Relaxed structures from a DFT study of one Ar atom in organosilicate glass (SiCOH) with CH2 as a quarter of its bridges (modelled as Si32C16O48H32)

They can include metastable forms, forms that only their symmetry keeps from distorting, and reference structures, such as a clean host or a free molecule. Many lattices were held, and may come from another functional. Learned potentials proposed many of the starting structures, and made any amorphous part.

A cell of the film with one added Ar (1 Ar, 16 C, 32 H, 48 O and 32 Si atoms), relaxed in r2SCAN+rVV10:
129
Lattice="12.08 0.0068 0.0927 0.0092 11.5785 -0.2185 0.0942 -0.2168 11.8765" pbc="T T T"
O 8.796 7.133 0.048
O 11.393 1.361 0.064
O 8.517 0.614 0.189
O 2.375 2.034 0.397
H 10.293 3.956 0.365
H 1.263 9.541 0.408
C 6.637 5.409 0.48
Si 8.491 5.628 0.672
O 11.198 7.981 0.726
H 3.863 6.679 0.766
Si 3.247 0.82 1.033
Si 1.509 3.272 0.996
O 4.716 1.339 1.407
H 2.476 8.951 1.54
C 1.445 9.313 1.456
Si 8.258 1.02 1.75
Si 11.391 1.456 1.687
O 7.136 2.215 1.724
O 1.078 6.528 1.841
C 4.009 6.452 1.834
Si 0.256 7.952 1.819
O 0.308 2.7 1.916
O 2.417 4.209 1.908
H 6.855 10.659 1.91
Si 5.543 5.382 1.996
O 11.978 0.061 2.273
O 5.168 3.822 2.327
H 4.234 7.409 2.325
O 2.537 0.27 2.385
Si 5.646 2.279 2.382
Si 2.405 5.742 2.409
C 9.105 5.783 2.443
H 9.666 6.726 2.438
Si 1.265 10.867 2.41
C 9.779 1.775 2.478
H 9.605 2.857 2.491
C 7.602 11.177 2.534
H 9.844 5.008 2.688
H 8.402 10.448 2.725
O 6.365 5.994 3.281
H 9.873 1.469 3.529
H 10.675 8.895 3.477
C 11.567 8.259 3.584
Si 7.891 5.847 3.841
O 2.269 5.605 4.026
H 11.245 7.317 4.048
O 1.151 10.548 4.003
C 5.673 1.591 4.098
H 4.809 10.201 4.144
Si 6.75 0.071 4.358
H 4.651 1.376 4.436
O 8.047 4.403 4.625
O 2.089 8.165 4.587
Si 0.721 9.094 4.615
H 6.226 9.273 4.587
H 7.921 8.179 4.686
H 6.046 2.39 4.753
C 5.716 10.227 4.773
C 8.172 7.197 5.103
Si 2.193 6.664 5.22
H 9.259 7.23 5.295
O 7.964 0.366 5.459
O 0.865 6.456 6.134
O 3.494 6.49 6.144
Si 8.345 4.119 6.189
H 0.544 1.818 6.26
O 9.955 3.999 6.439
C 0.145 9.227 6.363
H 0.802 3.556 6.453
H 11.21 9.648 6.491
Si 5.078 10.222 6.499
O 7.666 2.712 6.623
Si 8.342 1.238 6.762
Si 7.461 6.893 6.804
O 4.058 8.979 6.752
O 9.948 1.445 6.944
H 0.809 9.92 6.899
O 4.258 0.031 6.992
C 0.419 2.658 6.957
O 5.865 7.106 6.952
O 7.701 5.298 7.067
Si 4.321 7.433 7.157
Si 0.236 7.56 7.171
Si 10.692 2.857 7.358
O 10.865 6.986 7.639
H 8.531 8.894 7.706
O 6.219 10.112 7.68
O 7.832 0.556 8.117
C 8.277 7.911 8.117
O 2.893 1.807 8.286
Si 3.853 0.531 8.494
Si 1.401 2.406 8.501
O 1.21 7.677 8.457
O 3.8 7.169 8.675
Si 6.787 11.229 8.736
Si 9.745 7.092 8.811
O 10.352 3.207 8.931
H 7.539 8.082 8.91
H 10.602 10.375 9.028
O 3.005 10.903 8.966
O 1.663 3.879 9.135
Ar 5.184 4.361 9.08
H 9.946 0.427 9.209
O 9.28 5.611 9.283
H 5.78 1.794 9.383
C 5.397 0.773 9.499
O 0.578 1.427 9.506
Si 2.419 7.426 9.491
C 10.374 11.243 9.659
O 7.631 10.501 9.927
Si 10.203 4.469 9.968
O 11.653 5.218 10.109
O 10.458 7.881 10.053
Si 1.105 4.818 10.317
O 2.043 6.145 10.423
O 2.617 8.742 10.417
Si 2.488 10.358 10.39
Si 11.912 0.374 10.579
H 5.172 0.638 10.562
O 0.934 10.772 10.607
Si 8.994 10.783 10.815
H 8.869 3.168 11.563
C 9.527 4.045 11.63
Si 10.032 8.01 11.615
O 3.405 10.995 11.579
O 1.061 3.958 11.668
H 6.416 6.015 11.699
H 6.535 4.268 11.798
O 9.392 9.5 11.754

A cell of the film with one added Ar (1 Ar, 16 C, 32 H, 48 O and 32 Si atoms), relaxed in r2SCAN+rVV10:
129
Lattice="12.08 0.0068 0.0927 0.0092 11.5785 -0.2185 0.0942 -0.2168 11.8765" pbc="T T T"
O 8.79 7.117 0.053
O 8.548 0.608 0.182
O 2.404 2.03 0.371
H 10.323 3.971 0.375
H 1.272 9.527 0.383
C 6.643 5.372 0.489
Si 8.497 5.611 0.681
O 11.192 7.974 0.723
H 3.905 6.664 0.764
Si 3.267 0.806 1.004
Si 1.527 3.257 0.978
O 4.733 1.322 1.396
C 1.455 9.296 1.431
H 2.484 8.929 1.513
Si 8.288 0.995 1.747
Si 11.411 1.436 1.673
O 7.156 2.181 1.725
C 4.029 6.432 1.833
O 1.086 6.518 1.802
Si 0.263 7.941 1.801
O 0.341 2.669 1.908
O 2.433 4.207 1.877
H 6.93 10.595 1.89
Si 5.554 5.346 2.009
O 11.983 0.033 2.252
O 2.545 0.25 2.343
H 4.262 7.382 2.332
Si 5.67 2.237 2.388
O 5.191 3.785 2.361
Si 2.41 5.739 2.382
C 9.112 5.766 2.45
H 9.662 6.715 2.449
Si 1.277 10.849 2.384
C 9.804 1.763 2.47
H 9.626 2.845 2.479
C 7.662 11.126 2.518
H 9.859 4.998 2.69
H 8.483 10.417 2.697
O 6.375 5.975 3.288
H 9.905 1.461 3.523
H 10.692 8.888 3.463
C 11.584 8.252 3.571
Si 7.899 5.817 3.849
O 2.251 5.614 3.996
H 11.261 7.313 4.04
O 1.169 10.542 3.98
C 5.713 1.502 4.084
H 4.868 10.132 4.137
Si 6.807 0.002 4.344
H 4.702 1.225 4.398
Ar 2.583 2.574 4.615
O 8.044 4.369 4.625
O 2.104 8.167 4.583
Si 0.735 9.093 4.601
H 6.27 9.203 4.615
H 7.973 8.143 4.714
H 6.034 2.294 4.775
C 5.766 10.164 4.779
C 8.197 7.15 5.121
Si 2.194 6.661 5.2
H 9.282 7.155 5.322
O 8.016 0.312 5.444
O 0.866 6.455 6.117
O 3.496 6.466 6.118
Si 8.32 4.081 6.193
H 0.51 1.865 6.263
C 0.151 9.225 6.349
H 0.75 3.599 6.494
O 9.927 3.985 6.466
H 11.216 9.647 6.474
Si 5.09 10.185 6.494
O 7.659 2.658 6.601
Si 8.359 1.197 6.747
Si 7.458 6.851 6.81
O 4.057 8.952 6.752
O 9.958 1.425 6.947
O 5.866 7.092 6.93
H 0.813 9.918 6.888
O 4.269 0.002 6.951
C 0.389 2.685 6.981
O 7.657 5.248 7.075
Si 4.32 7.401 7.142
Si 0.241 7.558 7.158
Si 10.668 2.846 7.383
O 10.871 6.983 7.635
H 8.513 8.858 7.696
O 6.204 10.09 7.701
O 7.848 0.511 8.099
C 8.271 7.876 8.119
O 2.879 1.783 8.218
Si 3.855 0.522 8.445
O 1.222 7.67 8.44
Si 1.403 2.397 8.492
O 3.804 7.11 8.657
Si 6.782 11.226 8.73
Si 9.75 7.073 8.807
H 7.536 8.048 8.915
O 3.021 10.896 8.936
O 10.313 3.168 8.956
H 10.612 10.345 9.024
O 1.704 3.853 9.148
H 9.961 0.398 9.192
H 5.779 1.824 9.268
O 9.288 5.59 9.277
C 5.399 0.808 9.441
O 0.589 1.408 9.494
Si 2.428 7.405 9.474
C 10.383 11.218 9.65
O 7.617 10.511 9.936
Si 10.202 4.448 9.973
O 11.663 5.182 10.075
O 10.458 7.858 10.053
Si 1.114 4.799 10.309
O 2.035 6.138 10.418
O 2.647 8.73 10.385
Si 2.511 10.346 10.36
H 5.171 0.732 10.51
Si 11.925 0.352 10.565
O 0.955 10.753 10.585
Si 8.996 10.772 10.805
O 3.432 10.988 11.544
H 8.905 3.149 11.589
C 9.547 4.039 11.644
Si 10.024 7.994 11.612
O 1.051 3.943 11.663
H 6.414 5.977 11.712
O 9.382 9.483 11.741
H 6.549 4.23 11.805
O 11.507 1.127 11.927

A cell of the film with one added Ar (1 Ar, 16 C, 32 H, 48 O and 32 Si atoms), relaxed in r2SCAN+rVV10:
129
Lattice="12.08 0.0068 0.0927 0.0092 11.5785 -0.2185 0.0942 -0.2168 11.8765" pbc="T T T"
O 9.265 9.733 -0.101
H 6.452 4.431 -0.014
Ar 5.68 8.951 -0.03
O 11.383 1.375 0.092
O 8.768 7.147 0.074
O 8.504 0.635 0.226
O 2.357 2.06 0.423
H 10.297 3.988 0.386
H 1.228 9.568 0.427
C 6.625 5.384 0.503
Si 8.476 5.639 0.696
H 3.839 6.67 0.779
O 11.167 8.002 0.766
Si 1.488 3.292 1.028
Si 3.231 0.845 1.055
O 4.701 1.364 1.429
H 2.458 8.968 1.536
C 1.427 9.333 1.471
Si 11.376 1.469 1.714
Si 8.243 1.035 1.788
O 7.12 2.23 1.767
C 3.992 6.459 1.849
Si 0.239 7.972 1.848
O 0.289 2.715 1.946
O 2.395 4.225 1.944
O 1.062 6.549 1.871
H 6.838 10.678 1.94
Si 5.528 5.393 2.019
O 11.965 0.075 2.3
H 4.219 7.424 2.322
O 2.524 0.289 2.405
Si 5.628 2.293 2.419
O 5.152 3.838 2.375
Si 2.389 5.761 2.437
Si 1.255 10.884 2.432
C 9.767 1.788 2.511
H 9.594 2.871 2.525
C 9.091 5.798 2.466
H 9.659 6.736 2.458
C 7.586 11.19 2.566
H 9.823 5.019 2.716
H 8.383 10.456 2.753
O 6.351 6.025 3.294
H 10.67 8.922 3.514
H 9.865 1.482 3.562
C 11.56 8.283 3.618
Si 7.874 5.872 3.862
O 1.148 10.568 4.025
C 5.644 1.59 4.129
O 2.262 5.629 4.055
H 11.237 7.342 4.082
H 4.795 10.197 4.176
Si 6.73 0.076 4.389
H 4.619 1.363 4.453
O 8.022 4.428 4.647
O 2.088 8.19 4.618
Si 0.719 9.117 4.644
H 6.214 9.275 4.624
H 7.923 8.203 4.722
H 6.001 2.386 4.796
C 5.7 10.228 4.806
C 8.163 7.215 5.13
Si 2.188 6.689 5.248
H 9.25 7.235 5.322
O 7.945 0.377 5.487
Si 8.324 4.143 6.21
O 0.857 6.482 6.159
O 3.485 6.512 6.176
H 0.539 1.873 6.277
C 0.149 9.253 6.394
H 0.783 3.609 6.495
O 9.935 4.029 6.459
H 11.216 9.682 6.527
Si 5.061 10.236 6.533
O 7.652 2.73 6.635
Si 8.333 1.261 6.778
Si 7.452 6.912 6.833
O 4.043 8.995 6.811
H 0.82 9.942 6.927
O 4.239 0.047 7.007
O 9.94 1.472 6.952
C 0.403 2.703 6.984
O 5.858 7.135 6.981
O 7.678 5.314 7.096
Si 4.313 7.445 7.198
Si 0.234 7.585 7.2
Si 10.674 2.887 7.376
O 10.863 7.016 7.672
H 8.523 8.916 7.726
O 6.206 10.15 7.713
O 7.831 0.589 8.141
C 8.27 7.934 8.142
O 2.868 1.827 8.289
Si 3.836 0.559 8.505
Si 1.383 2.433 8.526
O 1.216 7.693 8.481
O 3.801 7.154 8.717
Si 9.738 7.117 8.839
Si 6.774 11.277 8.757
O 10.329 3.227 8.95
H 7.532 8.11 8.934
O 2.999 10.929 8.988
H 10.581 10.394 9.058
H 9.93 0.447 9.237
O 1.664 3.895 9.178
H 5.754 1.859 9.344
O 9.271 5.634 9.306
C 5.383 0.836 9.497
O 0.56 1.45 9.529
Si 2.417 7.439 9.523
C 10.357 11.264 9.689
Si 10.191 4.488 9.988
O 7.613 10.551 9.951
O 11.644 5.232 10.122
O 10.446 7.899 10.088
Si 1.093 4.838 10.35
O 2.617 8.765 10.435
Si 2.478 10.381 10.407
O 2.025 6.169 10.463
Si 11.899 0.393 10.602
H 5.163 0.734 10.565
O 0.921 10.788 10.619
Si 8.975 10.81 10.844
H 8.878 3.18 11.594
Si 10.005 8.027 11.647
O 3.388 11.026 11.597
O 1.035 3.984 11.705
C 9.526 4.065 11.653
H 6.393 5.952 11.684

A cell of the film (16 C, 32 H, 48 O and 32 Si atoms), relaxed in r2SCAN+rVV10:
128
Lattice="12.08 0.0068 0.0927 0.0092 11.5785 -0.2185 0.0942 -0.2168 11.8765" pbc="T T T"
O 8.806 7.131 0.042
O 8.53 0.617 0.195
O 2.392 2.031 0.384
H 10.28 3.944 0.354
H 1.293 9.52 0.392
C 6.634 5.424 0.467
Si 8.49 5.628 0.664
O 11.204 7.99 0.72
H 3.861 6.676 0.757
Si 3.265 0.816 1.017
Si 1.52 3.263 0.988
O 4.734 1.339 1.391
C 1.466 9.299 1.443
H 2.494 8.93 1.538
Si 11.405 1.442 1.675
O 7.152 2.216 1.736
Si 8.27 1.016 1.758
C 4.007 6.449 1.825
O 1.076 6.517 1.833
Si 0.265 7.947 1.81
O 0.323 2.684 1.908
O 2.424 4.201 1.903
H 6.857 10.66 1.905
Si 5.544 5.384 1.986
O 11.996 0.044 2.25
O 5.178 3.822 2.317
H 4.232 7.405 2.317
O 2.555 0.262 2.367
Si 5.656 2.278 2.378
Si 2.406 5.736 2.401
C 9.103 5.774 2.436
H 9.673 6.712 2.433
Si 1.285 10.856 2.391
C 9.799 1.759 2.481
H 9.629 2.842 2.503
C 7.602 11.173 2.535
H 9.834 4.993 2.68
H 8.398 10.439 2.728
O 6.364 6.002 3.27
H 9.901 1.446 3.53
H 10.688 8.897 3.469
C 11.578 8.26 3.575
Si 7.888 5.848 3.834
O 2.275 5.6 4.018
H 11.256 7.318 4.04
O 1.17 10.543 3.985
C 5.663 1.582 4.09
H 4.813 10.182 4.15
Si 6.745 0.066 4.357
H 4.637 1.36 4.414
O 8.031 4.406 4.623
O 2.103 8.163 4.575
Si 0.736 9.093 4.603
H 6.235 9.266 4.601
H 7.939 8.181 4.681
H 6.024 2.379 4.755
C 5.718 10.218 4.781
C 8.182 7.196 5.095
Si 2.206 6.664 5.209
H 9.269 7.219 5.284
O 7.958 0.372 5.455
O 0.878 6.456 6.125
O 3.51 6.495 6.129
H 0.537 1.844 6.241
Si 8.33 4.127 6.188
H 0.795 3.58 6.448
O 9.941 4.015 6.436
C 0.163 9.228 6.353
H 11.229 9.652 6.482
Si 5.072 10.224 6.505
O 7.657 2.716 6.621
Si 8.341 1.246 6.755
Si 7.468 6.902 6.798
O 4.049 8.984 6.774
O 9.947 1.459 6.93
C 0.411 2.679 6.943
O 5.875 7.137 6.939
H 0.829 9.92 6.887
O 4.254 0.038 6.976
O 7.684 5.304 7.068
Si 4.327 7.432 7.155
Si 0.251 7.562 7.161
Si 10.685 2.873 7.348
O 10.881 6.99 7.634
H 8.549 8.902 7.685
O 6.207 10.132 7.694
O 7.844 0.56 8.113
C 8.292 7.922 8.104
O 2.882 1.82 8.257
O 1.23 7.674 8.444
Si 3.852 0.553 8.473
Si 1.392 2.415 8.486
O 3.814 7.13 8.67
Si 6.783 11.258 8.735
Si 9.757 7.101 8.802
O 10.352 3.216 8.923
H 7.556 8.103 8.896
H 10.597 10.367 9.025
O 3.018 10.922 8.955
O 1.654 3.884 9.129
H 9.951 0.423 9.2
H 5.776 1.849 9.306
O 9.287 5.621 9.274
C 5.398 0.83 9.466
O 0.575 1.425 9.487
Si 2.434 7.417 9.482
C 10.374 11.24 9.654
O 7.617 10.531 9.934
Si 10.201 4.475 9.963
O 10.467 7.887 10.047
O 11.652 5.221 10.119
Si 1.105 4.82 10.317
O 2.042 6.149 10.424
O 2.642 8.745 10.39
Si 2.504 10.362 10.372
H 5.176 0.737 10.534
Si 11.919 0.369 10.565
O 0.947 10.77 10.59
Si 8.992 10.79 10.813
H 8.855 3.17 11.545
C 9.518 4.043 11.619
Si 10.037 8.013 11.608
O 3.424 10.993 11.562
O 1.069 3.952 11.663
H 6.42 6.05 11.709
O 9.385 9.498 11.744
H 6.521 4.299 11.762
O 11.498 1.14 11.929

A cell of the film with one added Ar (1 Ar, 16 C, 32 H, 48 O and 32 Si atoms), relaxed in r2SCAN+rVV10:
129
Lattice="11.8382 0.1619 0.2626 0.1612 11.999 0.07 0.2624 0.0721 12.0268" pbc="T T T"
C 9.444 9.134 0.264
O 8.113 4.065 0.471
H 9.864 10.028 0.746
O 4.819 1.424 0.818
H 1.381 0.941 0.879
O 8.374 6.609 0.938
O 2.386 9.824 0.983
H 7.46 11.522 1.057
H 4.137 3.854 1.38
Si 5.917 9.692 1.547
Si 8.549 8.11 1.567
H 7.3 2.48 1.723
Si 8.081 5.177 1.656
C 6.717 11.334 1.841
O 7.053 8.613 1.965
Si 5.628 0.886 2.141
H 1.116 4.857 2.135
O 6.63 5.118 2.37
C 4.1 4.059 2.458
H 10.33 4.821 2.465
H 2.489 7.366 2.479
O 4.601 9.507 2.475
Si 2.984 9.67 2.477
C 6.711 2.282 2.626
H 3.934 5.146 2.554
H 0.267 3.457 2.808
H 7.303 11.148 2.759
O 2.347 1.703 2.89
H 10.567 8.319 2.94
C 1.048 4.199 3.01
C 9.364 4.962 2.972
Si 5.84 3.863 3.127
H 1.11 8.294 3.053
C 9.526 8.042 3.16
C 2.198 8.177 3.163
Si 2.645 3.282 3.275
O 2.58 11.036 3.253
Ar 10.796 12.126 3.319
O 4.617 0.542 3.391
H 7.417 1.986 3.408
H 9.191 4.051 3.562
Si 3.019 0.444 3.702
H 9.142 8.829 3.825
Si 9.651 6.431 4.101
Si 0.633 5.171 4.518
O 11.202 6.328 4.613
O 3.019 3.297 4.872
O 1.916 6.071 4.928
Si 2.476 7.586 4.868
C 6.042 4.106 4.978
H 7.016 4.621 5.048
H 6.91 0.769 5.101
H 5.296 4.842 5.316
O 4.051 7.539 5.271
O 8.69 6.4 5.432
C 2.637 0.594 5.484
H 1.553 0.445 5.588
H 8.256 1.794 5.619
O 0.328 4.138 5.742
H 8.938 10.661 5.846
C 7.293 1.367 5.939
O 1.704 8.546 5.916
Si 3.116 2.245 6.114
O 6.512 7.647 6.142
H 3.278 11.78 6.1
Si 6.133 2.777 6.287
Si 4.977 7.969 6.515
O 4.64 2.224 6.66
Si 7.898 7.023 6.702
O 4.764 9.54 6.833
H 10.012 11.628 6.831
C 9.125 10.974 6.886
Si 0.979 3.986 7.212
O 11.179 9.042 7.239
Si 7.595 0.149 7.304
O 2.109 2.829 7.253
Si 0.924 8.923 7.269
O 8.732 8.199 7.416
O 6.328 11.424 7.647
O 6.738 3.43 7.657
O 1.661 5.382 7.683
O 1.327 10.447 7.67
O 7.576 5.907 7.829
O 4.55 7.168 7.847
Si 9.699 9.448 7.77
Si 5.064 10.548 8.071
O 3.732 11.422 8.335
O 1.311 7.866 8.445
O 11.619 3.804 8.509
Si 6.881 4.683 8.638
O 8.046 0.859 8.707
Si 2.195 11.167 8.849
Si 1.589 6.352 8.986
O 1.461 0.642 9.177
O 5.401 5.094 9.179
Si 4.58 6.479 9.305
H 3.899 2.255 9.426
O 9.829 9.642 9.39
O 5.38 9.75 9.428
O 3.035 6.276 9.75
O 7.775 4.278 9.913
Si 11.654 4.099 10.114
H 11.18 6.466 10.193
H 2.757 9.188 10.193
Si 7.676 0.71 10.271
C 2.122 10.072 10.313
C 12.098 5.889 10.384
O 5.337 7.378 10.419
O 7.615 8.771 10.386
H 1.089 9.715 10.423
O 6.08 0.724 10.494
Si 1.803 1.591 10.496
C 3.585 2.149 10.474
O 0.898 2.942 10.518
Si 6.012 8.836 10.588
O 10.214 3.748 10.721
Si 8.883 9.74 10.715
H 3.642 3.151 10.917
O 8.416 11.296 10.901
Si 8.659 3.534 11.035
O 8.335 1.943 11.088
H 0.533 5.904 11.169
Si 4.716 0.987 11.339
O 4.139 11.553 11.59
Si 2.62 10.987 11.812
H 0.338 0.271 11.951
C 1.411 0.504 11.961
H 10.573 8.579 12.025
O 5.728 9.426 12.05

A cell of the film with one added Ar (1 Ar, 16 C, 32 H, 48 O and 32 Si atoms), relaxed in r2SCAN+rVV10:
129
Lattice="11.8382 0.1619 0.2626 0.1612 11.999 0.07 0.2624 0.0721 12.0268" pbc="T T T"
H 0.127 0.238 0.005
O 8.066 4.055 0.46
H 9.908 9.982 0.694
O 4.831 1.433 0.802
H 1.469 0.975 0.909
O 8.347 6.601 0.916
O 2.446 9.835 0.978
H 7.463 11.536 1.04
H 4.154 3.87 1.415
Si 8.56 8.101 1.537
Si 8.077 5.17 1.645
Si 5.938 9.699 1.556
H 7.323 2.49 1.748
C 6.727 11.348 1.831
O 7.085 8.63 1.974
Si 5.634 0.897 2.13
H 1.143 4.905 2.171
H 10.355 4.846 2.405
O 6.651 5.115 2.409
C 4.118 4.073 2.493
H 2.528 7.38 2.502
O 4.633 9.521 2.5
Si 3.015 9.687 2.483
C 6.719 2.282 2.638
H 3.962 5.162 2.59
H 7.321 11.171 2.745
H 0.28 3.505 2.823
H 10.624 8.228 2.836
O 2.352 1.73 2.907
C 9.395 4.961 2.929
C 1.065 4.238 3.039
C 9.577 8.021 3.101
H 1.14 8.308 3.058
Si 5.857 3.859 3.159
C 2.228 8.198 3.175
O 2.592 11.057 3.242
Si 2.653 3.306 3.302
O 4.622 0.558 3.382
H 7.41 1.965 3.425
H 9.246 4.041 3.511
Si 3.027 0.462 3.703
H 9.268 8.847 3.757
Si 9.657 6.426 4.069
Si 0.64 5.202 4.55
O 11.188 6.331 4.636
O 3.014 3.314 4.901
Si 2.497 7.623 4.889
C 6.064 4.078 5.015
O 1.909 6.119 4.963
H 6.873 0.734 5.096
H 7.049 4.569 5.087
O 4.075 7.56 5.291
H 5.335 4.83 5.36
O 8.646 6.4 5.363
C 2.637 0.596 5.485
H 1.558 0.42 5.576
H 8.235 1.734 5.619
O 0.342 4.176 5.78
C 7.269 1.317 5.94
O 1.731 8.603 5.926
H 8.3 10.234 5.964
Si 3.101 2.245 6.13
H 3.291 11.788 6.099
O 6.556 7.739 6.175
H 9.682 11.263 6.247
Si 6.124 2.732 6.311
Si 5.002 8 6.532
O 4.624 2.198 6.669
Si 7.901 6.98 6.681
C 8.866 10.742 6.764
Ar 10.981 1.301 6.949
O 4.74 9.561 6.861
Si 0.999 4.018 7.246
O 11.172 9.096 7.193
O 2.105 2.837 7.276
Si 0.911 8.965 7.262
Si 7.711 12.083 7.364
O 8.835 8.011 7.489
O 6.71 3.339 7.713
O 1.701 5.407 7.71
O 7.503 5.82 7.728
Si 9.668 9.379 7.741
O 1.285 10.487 7.69
O 6.253 11.47 7.726
O 4.602 7.165 7.85
Si 5.005 10.562 8.113
O 1.288 7.897 8.434
O 3.678 11.441 8.362
O 11.646 3.863 8.557
Si 6.855 4.641 8.629
O 8.101 0.776 8.672
Si 2.143 11.2 8.878
Si 1.604 6.397 8.996
O 1.425 0.678 9.215
O 5.386 5.073 9.187
Si 4.604 6.483 9.311
O 9.817 9.667 9.346
H 3.896 2.251 9.402
O 5.301 9.74 9.462
O 3.053 6.342 9.756
O 7.796 4.308 9.892
Si 7.716 0.712 10.241
Si 11.681 4.151 10.162
H 11.211 6.512 10.243
H 2.693 9.207 10.197
O 7.598 8.823 10.337
C 2.082 10.104 10.339
C 12.134 5.94 10.42
O 5.384 7.359 10.427
O 6.121 0.758 10.479
Si 1.814 1.623 10.525
C 3.602 2.163 10.457
H 1.045 9.772 10.486
O 0.91 2.977 10.569
Si 6.003 8.842 10.594
Si 8.887 9.756 10.684
O 10.23 3.829 10.763
H 3.682 3.171 10.884
O 8.447 11.312 10.918
O 8.393 1.962 11.015
Si 8.672 3.562 11.019
H 0.591 5.963 11.198
Si 4.744 1.002 11.315
O 4.171 11.562 11.55
Si 2.652 11.01 11.818
C 1.464 0.537 12.002
H 10.555 8.524 11.958
O 5.74 9.412 12.067
C 9.713 9.177 12.241

A cell of the film with one added Ar (1 Ar, 16 C, 32 H, 48 O and 32 Si atoms), relaxed in r2SCAN+rVV10:
129
Lattice="11.8382 0.1619 0.2626 0.1612 11.999 0.07 0.2624 0.0721 12.0268" pbc="T T T"
C 9.42 9.139 0.283
O 8.185 4.049 0.468
Ar 3.115 6.627 0.563
O 4.847 1.446 0.821
H 9.815 10.043 0.769
H 1.367 0.958 0.872
O 8.399 6.597 0.934
O 2.322 9.841 1.013
H 7.388 11.436 1.018
H 4.193 3.907 1.388
Si 5.838 9.624 1.524
Si 8.134 5.16 1.65
Si 8.518 8.1 1.57
H 7.37 2.429 1.717
C 6.648 11.27 1.812
O 6.999 8.564 1.933
Si 5.644 0.868 2.135
H 1.198 4.902 2.104
O 6.685 5.08 2.361
C 4.17 4.053 2.474
H 10.385 4.834 2.464
O 4.529 9.427 2.464
Si 2.923 9.692 2.506
C 6.772 2.233 2.614
H 4.038 5.137 2.633
H 1.904 7.54 2.561
H 0.332 3.491 2.734
H 7.246 11.063 2.718
O 2.378 1.736 2.893
C 1.103 4.233 2.969
C 9.416 4.962 2.967
H 10.506 8.383 2.968
Si 5.907 3.821 3.119
C 9.479 8.051 3.177
Si 2.692 3.311 3.269
C 1.986 8.346 3.295
O 2.611 11.093 3.256
O 4.649 0.575 3.411
H 7.466 1.928 3.402
H 0.967 8.731 3.44
H 9.252 4.049 3.556
Si 3.05 0.488 3.717
H 9.048 8.805 3.85
Si 9.677 6.434 4.097
Si 0.665 5.19 4.477
O 11.242 6.362 4.576
O 3.055 3.341 4.869
O 1.957 6.076 4.889
Si 2.462 7.611 4.896
C 6.112 4.08 4.964
H 7.094 4.578 5.033
H 6.898 0.728 5.107
O 4.066 7.586 5.182
H 5.377 4.835 5.286
O 8.742 6.372 5.447
C 2.657 0.648 5.498
H 1.571 0.506 5.594
H 8.264 1.745 5.59
O 0.344 4.144 5.688
C 7.302 1.333 5.93
H 8.995 10.68 5.861
Si 3.146 2.3 6.12
O 6.524 7.585 6.088
O 1.77 8.474 6.07
H 3.29 11.837 6.126
Si 6.174 2.765 6.282
Si 4.995 7.956 6.445
O 4.668 2.262 6.671
Si 7.912 7.001 6.689
O 4.832 9.525 6.796
C 9.149 10.974 6.911
H 10.036 11.631 6.899
Si 0.969 4.022 7.172
O 11.173 9.014 7.245
O 2.145 2.911 7.251
Si 0.904 8.907 7.344
O 8.706 8.209 7.398
Si 7.767 12.137 7.38
O 6.821 3.405 7.639
O 1.567 5.461 7.63
O 1.289 10.444 7.71
O 6.337 11.421 7.66
O 7.596 5.902 7.834
O 4.524 7.139 7.754
Si 9.694 9.433 7.779
Si 5.079 10.524 8.05
O 3.732 11.379 8.298
O 11.62 3.797 8.463
Si 6.896 4.664 8.62
O 1.237 7.889 8.568
O 8.044 0.86 8.712
Si 2.207 11.156 8.854
Si 1.552 6.348 8.991
O 5.383 5.05 9.079
O 1.494 0.641 9.167
Si 4.573 6.44 9.205
O 9.817 9.607 9.401
O 5.376 9.732 9.415
H 3.913 2.285 9.453
O 3.036 6.23 9.666
O 7.735 4.281 9.94
Si 11.642 4.068 10.072
H 2.796 9.199 10.22
Si 7.66 0.697 10.27
H 11.182 6.444 10.255
O 5.358 7.329 10.309
C 2.15 10.076 10.331
C 12.093 5.844 10.399
O 7.599 8.758 10.411
H 1.122 9.705 10.438
O 6.063 0.696 10.489
Si 1.81 1.588 10.49
C 3.588 2.15 10.494
O 0.891 2.926 10.484
O 10.195 3.69 10.641
Si 5.992 8.792 10.562
Si 8.871 9.726 10.724
O 8.408 11.284 10.893
H 3.635 3.141 10.964
Si 8.653 3.515 11.022
O 8.3 1.932 11.098
H 0.556 5.806 11.184
Si 4.718 0.985 11.358
O 4.141 11.556 11.657
Si 2.612 10.997 11.835
H 0.329 0.281 11.94
C 1.403 0.514 11.956
O 5.639 9.327 12.032
H 10.566 8.599 12.065
